Relaxed crystal structures

LaCo4Zn (Cmmm), relaxed in r2SCAN:
{"group": "Cmmm", "cell": {"a": 4.984, "b": 9.271, "c": 3.984}, "sites": [["La", "2a", 0, 0, 0], ["Co", "4i", 0, 0.3073, 0], ["Co", "4f", 0.25, 0.25, 0.5], ["Zn", "2c", 0.5, 0, 0.5]]}

Ba4RuZn (R-3m), relaxed in r2SCAN:
{"group": "R-3m", "cell": {"a": 5.708, "c": 25.249}, "sites": [["Ru", "3a", 0, 0, 0], ["Zn", "3b", 0, 0, 0.5], ["Ba", "6c", 0, 0, 0.1167], ["Ba", "6c", 0, 0, 0.3591]]}

Ba4RuZn (F-43m), no spin, relaxed in r2SCAN:
{"group": "F-43m", "cell": {"a": 15.168}, "sites": [["Ba", "24g", 0.5491, 0.25, 0.25], ["Ba", "24f", 0.1909, 0, 0], ["Ba", "16e", 0.3456, 0.3456, 0.3456], ["Ru", "16e", 0.1277, 0.1277, 0.1277], ["Zn", "16e", 0.5649, 0.5649, 0.5649]]}

Li4BaZn (P-6m2), relaxed in r2SCAN:
{"group": "P-6m2", "cell": {"a": 6.139, "c": 4.74}, "sites": [["Ba", "1a", 0, 0, 0], ["Zn", "1c", "1/3", "2/3", 0], ["Li", "1e", "2/3", "1/3", 0], ["Li", "3k", 0.4897, 0.5103, 0.5]]}

Li4CaZn (P-6m2), relaxed in r2SCAN:
{"group": "P-6m2", "cell": {"a": 5.727, "c": 4.595}, "sites": [["Ca", "1a", 0, 0, 0], ["Zn", "1c", "1/3", "2/3", 0], ["Li", "1e", "2/3", "1/3", 0], ["Li", "3k", 0.4928, 0.5072, 0.5]]}

Li4YbZn (P-6m2), relaxed in r2SCAN:
{"group": "P-6m2", "cell": {"a": 5.538, "c": 4.551}, "sites": [["Yb", "1a", 0, 0, 0], ["Zn", "1c", "1/3", "2/3", 0], ["Li", "1e", "2/3", "1/3", 0], ["Li", "3k", 0.494, 0.506, 0.5]]}

CaMg4Zn (P-6m2), relaxed in revTPSS:
{"group": "P-6m2", "cell": {"a": 5.961, "c": 4.705}, "sites": [["Ca", "1a", 0, 0, 0], ["Zn", "1c", "1/3", "2/3", 0], ["Mg", "1e", "2/3", "1/3", 0], ["Mg", "3k", 0.4958, 0.5042, 0.5]]}

LaMg4Zn (P-6m2), relaxed in revTPSS:
{"group": "P-6m2", "cell": {"a": 5.912, "c": 4.72}, "sites": [["La", "1a", 0, 0, 0], ["Zn", "1c", "1/3", "2/3", 0], ["Mg", "1e", "2/3", "1/3", 0], ["Mg", "3k", 0.4963, 0.5037, 0.5]]}

Li4CaZn (Cmmm), relaxed in r2SCAN:
{"group": "Cmmm", "cell": {"a": 5.859, "b": 10.061, "c": 4.448}, "sites": [["Ca", "2a", 0, 0, 0], ["Li", "4i", 0, 0.3495, 0], ["Li", "4f", 0.25, 0.25, 0.5], ["Zn", "2c", 0.5, 0, 0.5]]}

Li4BaZn (Cmmm), relaxed in r2SCAN:
{"group": "Cmmm", "cell": {"a": 6.298, "b": 10.748, "c": 4.592}, "sites": [["Ba", "2a", 0, 0, 0], ["Li", "4i", 0, 0.3535, 0], ["Li", "4f", 0.25, 0.25, 0.5], ["Zn", "2c", 0.5, 0, 0.5]]}

Li4BaZn (Pmmm), relaxed in r2SCAN:
{"group": "Pmmm", "cell": {"a": 6.125, "b": 10.684, "c": 4.745}, "sites": [["Ba", "1a", 0, 0, 0], ["Ba", "1f", 0.5, 0.5, 0], ["Zn", "2o", 0.5, 0.1667, 0], ["Li", "2m", 0, 0.3218, 0], ["Li", "1d", 0.5, 0, 0.5], ["Li", "1g", 0, 0.5, 0.5], ["Li", "4z", 0.2678, 0.2425, 0.5]]}

Li4BaZn (Pmma), no spin, relaxed in r2SCAN:
{"group": "Pmma", "cell": {"a": 10.861, "b": 4.586, "c": 6.228}, "sites": [["Ba", "2e", 0.25, 0, 0.7472], ["Zn", "2b", 0, 0.5, 0], ["Li", "2d", 0, 0.5, 0.5], ["Li", "2f", 0.25, 0.5, 0.2173], ["Li", "4i", 0.0724, 0, 0.2206]]}
